Relaxed structures: amorphous Al35Si27La20Ta18 oxide

A learned potential made each cell by melting and quenching, and set its density. DFT then relaxed only the atoms.

A cell of the glass (Al10La5O51Si8Ta5), relaxed in r2SCAN:
79
Lattice="10.318 0 0 0 10.318 0 0 0 10.318" pbc="T T T"
Al 10.11 3.572 0.09
O 1.132 7.118 0.494
Ta 7.67 1.966 0.738
Ta 6.936 7.072 0.703
O 8.917 8.026 0.663
O 5.031 5.842 0.761
O 1.242 4.186 0.959
Ta 2.937 6.753 0.979
O 4.474 0.682 1.129
Al 9.835 6.446 1.115
O 6.641 3.43 1.232
O 9.354 2.529 1.323
O 2.002 1.565 1.546
O 3.617 8.314 1.54
O 8.062 5.866 1.723
Al 5.361 4.389 1.929
Si 3.54 1.753 2.03
O 4.069 3.247 1.984
O 6.319 7.694 2.321
O 7.285 1.019 2.428
Si 1.321 4.745 2.477
O 2.732 5.67 2.527
O 0.123 5.81 2.627
La 4.814 9.407 3.247
O 5.907 5.208 3.421
O 3.505 1.07 3.517
O 8.745 7.673 3.543
O 1.331 3.658 3.65
Ta 7.584 6.21 3.68
O 9.459 0.174 3.76
Si 7.889 0.741 3.927
La 1.205 1.629 4.173
Al 9.787 8.819 4.251
O 1.18 8.627 4.386
O 6.941 9.799 4.473
O 8.558 5.071 4.835
O 7.852 1.857 5.052
O 3.682 8.338 5.098
O 6.646 7.135 5.168
O 3.928 3.754 5.517
Si 2.143 8.097 5.595
La 4.509 5.951 5.666
Al 7.317 8.654 5.765
O 9.089 8.774 5.919
O 2.179 6.547 6.141
Si 8.854 4.541 6.338
O 9.954 3.364 6.457
O 2.038 2.098 6.698
O 5.109 1.634 6.928
O 1.457 8.826 6.929
Ta 3.798 2.85 7.085
O 7.476 4.123 7.133
Al 10.132 9.435 7.188
O 9.863 0.802 7.254
O 6.635 9.274 7.251
La 7.418 1.687 7.38
O 9.307 5.672 7.446
Al 0.482 2.242 7.498
O 5.108 7.185 7.913
O 4.432 4.386 8.072
La 1.008 6.67 8.357
Si 5.671 8.641 8.394
O 9.682 8.591 8.646
Al 8.18 4.838 8.787
O 4.563 9.703 8.933
Al 4.919 5.76 9.103
O 0.729 2.519 9.234
O 3.244 1.537 9.337
O 8.415 3.128 9.377
O 6.797 5.75 9.423
O 3.183 6.309 9.43
O 6.085 1.501 9.598
Si 4.639 0.791 9.779
O 6.494 8.407 9.785
O 9.592 5.314 9.973
O 8.379 0.242 10.14
Si 9.498 9.395 10.082
Al 1.617 1.252 10.181
O 0.64 10.094 10.286

A cell of the glass (Al9La6O51Si8Ta5), relaxed in r2SCAN:
79
Lattice="10.3737 0 0 0 10.3737 0 0 0 10.3737" pbc="T T T"
O 3.999 1.044 0.076
Al 9.329 4.325 0.095
O 3.903 7.569 0.129
La 1.699 6.284 0.281
Si 8.902 7.755 0.315
O 5.768 5.714 0.622
La 2.27 2.389 0.818
Al 6.651 4.152 0.808
O 7.388 7.832 0.902
O 0.472 4.397 0.968
O 3.352 4.738 1.073
O 9.346 0.392 1.244
O 8.289 4.168 1.519
O 9.981 7.757 1.554
O 1.457 0.648 2.09
O 5.812 3.854 2.348
Si 10.314 0.493 2.534
Ta 4.454 5.335 2.466
O 1.766 3.265 3.061
O 5.771 6.617 3.173
Si 9.78 7.888 3.193
La 9.812 3.981 3.254
O 3.022 6.171 3.376
O 6.414 9.159 3.537
O 10.075 9.472 3.486
O 6.245 1.431 3.632
O 9.866 1.655 3.605
O 8.323 7.36 3.647
O 0.489 6.882 3.811
Al 5.941 3.098 3.959
O 4.181 3.952 3.973
Si 6.733 7.626 3.987
Si 2.712 3.26 4.334
Si 6.502 0.109 4.476
Al 2.065 7.037 4.602
O 7.484 3.843 4.692
O 2.934 8.471 4.887
O 3.147 1.842 4.977
O 7.828 0.043 5.423
O 1.88 4.059 5.498
O 6.474 7.499 5.583
O 5.24 10.352 5.588
La 10.354 0.298 5.732
O 5.57 2.947 5.902
Al 3.948 9.147 6.045
Si 7.018 3.735 6.264
O 1.66 6.445 6.35
O 0.19 8.588 6.353
Ta 4.188 1.627 6.661
O 3.03 0.063 6.962
O 6.943 5.228 6.955
Al 5.672 6.72 6.962
O 4.283 5.607 7.062
O 7.811 2.759 7.246
Ta 2.633 4.811 7.153
Si 0.528 7.331 7.296
O 9.563 6.407 7.42
O 4.706 8.253 7.364
O 3.254 2.963 7.548
La 7.169 9.71 7.588
O 9.414 0.391 7.767
O 5.323 1.032 8.072
Al 8.158 5.879 8.308
O 6.713 7.081 8.559
O 1.77 4.916 8.744
O 1.342 7.72 8.671
Al 7.716 2.656 9.009
La 3.124 9.563 9.235
O 7.902 4.45 9.329
O 7.511 0.856 9.385
O 9.111 8.95 9.626
O 1.134 0.617 9.666
Ta 9.649 0.557 9.673
O 9.422 2.557 9.749
O 5.687 9.437 9.85
Al 5.69 1.036 9.879
O 9.219 6.309 9.994
O 6.254 2.764 10.15
Ta 5.793 7.553 10.245

A cell of the glass (Al11La6O52Si7Ta5), relaxed in r2SCAN:
81
Lattice="10.4104 0 0 0 10.4104 0 0 0 10.4104" pbc="T T T"
O 1.138 3.489 0.177
O 5.974 9.426 0.203
O 6.172 1.855 0.44
O 10.022 5.788 0.431
Al 4.526 2.581 0.632
Al 5.909 7.782 0.705
O 1.447 0.608 0.775
O 8.953 2.947 0.827
O 7.588 7.151 0.784
Al 9.986 0.257 1.219
Al 6.104 0.333 1.355
Ta 10.305 4.265 1.41
O 4.255 0.944 1.601
O 8.053 0.607 1.654
Al 2.754 0.014 1.879
O 3.141 8.711 1.895
O 3.766 3.487 2.046
O 10.11 9.081 1.958
O 5.432 7.434 2.396
Ta 8.286 2.254 2.592
O 10.203 1.442 2.735
O 1.299 4.47 2.696
O 3.264 6.078 2.746
Si 3.84 7.605 2.821
O 6.609 2.803 3.031
O 9.041 4.167 2.967
Si 2.903 4.512 2.978
La 7.546 6.218 3.072
O 6.023 0.009 3.183
Si 9.713 8.628 3.444
O 2.381 0.654 3.524
O 8.045 8.773 3.665
O 9.76 7.017 3.759
La 4.506 1.879 3.94
Al 0.732 0.731 4.079
Si 7.151 10.012 4.279
O 3.691 8.125 4.36
O 8.16 0.946 4.473
O 3.121 3.878 4.468
O 0.066 9.565 4.511
O 7.665 5.321 5.307
O 5.56 3.518 5.494
O 0.346 1.699 5.579
O 4.218 5.909 5.585
O 6.536 9.645 5.692
La 10.096 5.769 5.803
Si 3.546 7.32 5.757
Al 8.987 1.433 5.998
Si 6.993 4.041 6.08
Al 3.953 4.231 6.104
O 8.238 2.985 6.284
O 1.948 7.366 6.316
O 3.266 2.454 6.695
O 1.201 4.331 6.7
Al 1.438 2.574 6.758
O 4.118 8.224 6.995
O 8.696 0.496 7.466
O 6.557 4.313 7.611
Ta 2.262 8.708 7.842
O 3.912 4.918 7.909
La 6.138 9.341 7.934
O 0.513 9.472 7.863
O 5.675 1.256 8.077
Al 3.951 1.514 8.127
O 9.83 6.129 8.138
O 3.221 10.297 8.209
O 1 2.064 8.333
O 6.849 6.889 8.349
Si 9.517 9.951 8.543
O 8.61 8.634 8.842
La 1.592 5.262 8.893
Ta 5.489 5.357 8.954
La 7.49 2.526 9.167
O 2.179 7.545 9.2
Ta 8.406 6.618 9.424
O 3.379 2.171 9.692
O 7.62 4.943 9.716
O 9.606 0.426 9.889
Al 1.627 1.879 9.934
O 4.932 6.79 10.05
O 5.203 4.032 10.176

A cell of the glass (Al10La5O51Si8Ta5), relaxed in r2SCAN:
79
Lattice="10.318 0 0 0 10.318 0 0 0 10.318" pbc="T T T"
O 4.785 1.234 0.015
Si 3.419 5.121 0.084
O 2.127 6.019 0.507
Ta 3.167 0.62 0.66
O 7.438 6.628 0.722
O 1.375 9.877 0.697
O 7.522 9.427 0.783
O 8.662 4.013 1.243
O 7.046 2.044 1.274
O 10.275 6.56 1.378
O 3.783 4.339 1.488
Al 8.752 5.75 1.501
O 9.735 1.682 1.626
O 2.496 2.024 1.689
Si 8.44 2.54 1.957
O 3.691 9.776 2.011
O 1.074 4.247 2.144
Al 1.44 6.045 2.22
Ta 1.006 9.249 2.431
La 6.01 4.417 2.455
Al 7.899 9.504 2.514
O 9.552 8.933 2.609
O 1.966 7.703 2.683
Ta 2.553 3.47 3.002
O 8.018 5.755 3.085
O 6.829 8.266 3.168
O 8.018 2.871 3.542
O 7.654 0.392 3.706
O 2.501 5.416 3.732
O 4.33 3.345 3.889
Si 7.233 6.881 3.946
La 4.565 8.672 4.014
O 1.394 10.229 3.989
O 5.743 6.245 4.091
O 1.798 2.445 4.425
Si 7.687 1.663 4.675
O 3.723 0.728 4.854
O 0.577 6.534 4.882
Si 2.096 0.934 5.001
O 8.237 7.252 5.144
Al 4.584 2.239 5.249
Si 2.146 6.165 5.178
O 6.245 1.987 5.33
O 3.09 7.473 5.451
Si 9.708 7.189 5.835
O 8.637 1.591 5.98
O 5.891 9.17 6.058
O 10.194 8.608 6.336
O 2.386 5.185 6.444
O 1.767 0.725 6.569
O 3.796 2.618 6.865
O 9.572 6.081 6.998
Al 3.494 4.284 7.457
O 4.905 5.296 7.527
Al 8.358 2.142 7.627
Al 3.075 1.165 7.703
Ta 6.187 9.886 7.702
O 8.289 3.858 7.811
La 3.687 7.533 7.861
O 4.223 10.188 7.887
Si 8.826 5.311 8.176
O 7.97 9.363 8.197
La 0.14 9.702 8.244
O 6.784 1.455 8.372
O 7.456 6.158 8.581
O 9.644 1.623 8.697
O 1.693 7.683 8.813
O 5.809 8.421 8.921
Al 5.931 5.271 8.959
O 2.233 1.213 9.239
O 2.903 4.182 9.157
O 9.996 5.237 9.352
O 9.512 7.903 9.624
Ta 7.632 8.084 9.825
O 6.032 3.848 9.927
Al 0.595 6.741 9.904
Al 6.256 2.137 10.006
O 4.625 6.107 9.955
La 0.445 2.9 10.211

A cell of the glass (Al9La6O51Si8Ta5), relaxed in r2SCAN:
79
Lattice="10.3737 0 0 0 10.3737 0 0 0 10.3737" pbc="T T T"
O 1.39 1.543 0.136
O 3.673 8.039 0.173
O 4.863 2.178 0.296
O 2.963 4.541 0.258
O 0.372 5.321 0.501
La 6.035 7.857 0.498
Al 4.588 3.929 0.578
O 5.907 10.255 0.563
O 8.695 2.198 0.972
O 7.744 6.014 0.956
Si 1.563 1.06 1.634
Al 3.04 8.332 1.834
O 2.535 10.134 1.846
O 1.381 7.68 1.921
Al 0.651 6.117 2.104
O 4.994 3.96 2.324
O 0.129 0.759 2.366
La 4.725 0.842 2.506
O 4.715 8.934 2.481
O 2.298 2.213 2.554
Al 7.914 6.149 2.673
Ta 8.816 1.903 2.797
O 6.689 7.428 2.825
O 6.829 2.229 3.007
O 9.571 6.616 2.957
O 3.626 6.93 2.984
O 1.605 4.998 3.243
Si 6.175 3.705 3.398
O 9.94 3.211 3.464
O 7.375 4.739 3.468
La 10.148 9.034 3.511
Al 1.332 3.23 3.632
O 8.521 0.405 3.92
Ta 5.184 7.66 4.068
Ta 2.441 6.272 4.585
O 1.645 7.941 4.686
O 5.585 3.5 4.914
O 5.034 9.229 5.027
O 1.502 2.589 5.253
O 4.134 6.47 5.325
O 6.606 6.978 5.36
O 8.868 8.546 5.519
O 0.61 0.077 5.75
O 3.3 0.572 5.765
O 8.03 2.861 6.018
O 1.372 5.632 5.983
Si 1.791 1.177 6.073
Si 6.398 2.946 6.236
O 5.951 1.379 6.414
La 8.38 0.471 6.461
Ta 7.617 7.59 6.745
La 0.591 7.917 6.806
La 9.86 4.169 6.881
O 9.12 6.334 6.927
Ta 4.645 10.06 6.877
O 6.499 9.19 7.13
O 6.194 4.013 7.464
O 1.877 1.555 7.622
O 3.458 8.731 7.645
O 9.079 8.989 7.961
O 6.714 6.607 8.303
O 9.676 1.845 8.486
O 4.695 0.483 8.614
Si 6.691 4.989 8.684
O 1.055 3.931 8.813
O 1.959 6.436 8.942
Al 0.996 2.125 8.951
O 8.307 4.685 9.001
O 7.084 1.412 9.143
Al 2.64 8.086 9.145
O 1.047 8.939 9.091
Si 9.802 8.894 9.442
Si 5.663 1.032 9.796
Al 8.676 1.313 9.846
Si 1.712 5.068 9.787
O 5.666 4.855 9.922
O 9.41 7.434 9.937
Al 9.034 5.779 10.213
O 9.202 10.065 10.352

A cell of the glass (Al10La6O53Si7Ta6), relaxed in r2SCAN:
82
Lattice="10.4741 0 0 0 10.4741 0 0 0 10.4741" pbc="T T T"
O 1.144 5.439 0.042
O 6.348 4.942 0.179
O 3.26 10.132 0.224
O 7.213 7.651 0.365
Si 6.525 1.316 0.45
O 9.146 5.256 0.708
O 3.299 7.449 0.723
O 4.996 1.694 0.83
Al 10.412 6.479 1.168
O 9.624 9.752 1.165
O 10.442 2.01 1.441
Ta 7.42 5.794 1.553
Al 3.539 0.888 1.675
O 7.253 1.064 1.907
Al 0.175 0.431 2.111
O 2.997 2.551 2.082
O 3.427 5.145 2.134
Al 2.871 6.847 2.322
O 8.941 7.115 2.337
La 7.486 9.117 2.279
O 1.899 0.004 2.497
O 1.116 6.813 2.477
O 6.112 6.698 2.609
O 7.682 4.52 2.925
O 4.357 0.211 3.148
Si 3.2 3.795 3.055
O 9.709 0.012 3.563
La 6.058 1.912 3.739
O 3.69 7.691 3.662
O 1.881 4.068 3.958
O 4.468 3.593 4.064
Al 5.311 7.058 4.147
O 8.625 2.43 4.313
Ta 2.806 10.009 4.291
La 10.325 7.328 4.419
Al 8.216 4.132 4.563
O 6.416 8.337 4.575
Si 9.005 0.915 4.706
O 7.606 0.131 4.995
O 1.985 1.119 4.993
O 1.633 8.739 5.014
O 6.731 3.908 5.429
Si 1.749 4.372 5.543
O 9.024 5.38 5.528
O 4.918 5.982 5.574
O 1.419 5.943 5.678
O 4.003 9.781 5.791
Al 7.293 9.052 5.894
O 9.964 0.921 6
Si 0.925 1.647 6.112
O 0.672 3.259 6.074
O 8.684 7.961 6.144
O 5.166 1.923 6.154
Ta 5.026 3.918 6.209
O 3.107 4.054 6.373
La 3.166 7.307 6.629
Al 4.978 0.307 6.914
Ta 8.738 6.224 7.296
O 6.382 9.677 7.306
O 1.466 1.232 7.543
O 10.39 6.549 8.024
O 5.426 4.08 8.09
O 7.22 7.111 8.094
O 3.984 0.573 8.31
O 8.254 4.637 8.306
O 2.729 5.94 8.506
O 2.342 8.41 8.895
Ta 2.329 0.773 9.136
O 8.775 9.187 9.135
Al 6.846 4.015 9.199
Al 1.282 6.764 9.234
Ta 6.868 8.633 9.246
O 4.918 8.368 9.339
O 0.645 10.415 9.702
O 2.252 2.468 9.842
O 7.249 2.442 9.961
Si 3.486 8.586 10.071
Si 10.033 9.291 10.137
La 3.51 4.606 10.162
La 10.19 3.315 10.319
O 6.612 10.281 10.292
O 0.192 7.779 10.369
